Relaxed crystal structures

Ni2TiO4 (Fd-3m), relaxed in HSE06:
{"group": "Fd-3m", "origin": 2, "cell": {"a": 8.331}, "sites": [["Ni", "16c", 0, 0, 0], ["Ti", "8b", 0.375, 0.375, 0.375], ["O", "32e", 0.2483, 0.2483, 0.2483]]}

Ni2V4O9 (P-3c1), relaxed in HSE06:
{"group": "P-3c1", "cell": {"a": 4.984, "c": 13.749}, "sites": [["Ni", "4d", "1/3", "2/3", 0.0174], ["V", "4d", "1/3", "2/3", 0.3173], ["V", "4c", 0, 0, 0.3535], ["O", "6f", 0.299, 0, 0.25], ["O", "12g", 0.9715, 0.3161, 0.5878]]}

Mg2Ga2Ti2O9 (P-3c1), no spin, relaxed in HSE06:
{"group": "P-3c1", "cell": {"a": 5.017, "c": 13.799}, "sites": [["Mg", "4d", "1/3", "2/3", 0.0208], ["Ga", "4d", "1/3", "2/3", 0.3132], ["Ti", "4c", 0, 0, 0.3578], ["O", "6f", 0.3053, 0, 0.25], ["O", "12g", 0.9627, 0.3132, 0.5879]]}

Ni2O(SO4) (C2/m), relaxed in HSE06:
{"group": "C2/m", "cell": {"a": 9.416, "b": 6.323, "c": 7.648, "beta": 120.52}, "sites": [["Ni", "4e", 0.25, 0.25, 0], ["Ni", "4i", 0.064, 0, 0.2151], ["S", "4i", 0.3838, 0, 0.7037], ["O", "4i", 0.1544, 0, 0.0377], ["O", "4i", 0.2771, 0, 0.4855], ["O", "4i", 0.2883, 0, 0.8087], ["O", "8j", -0.0072, 0.3111, 0.7675]]}
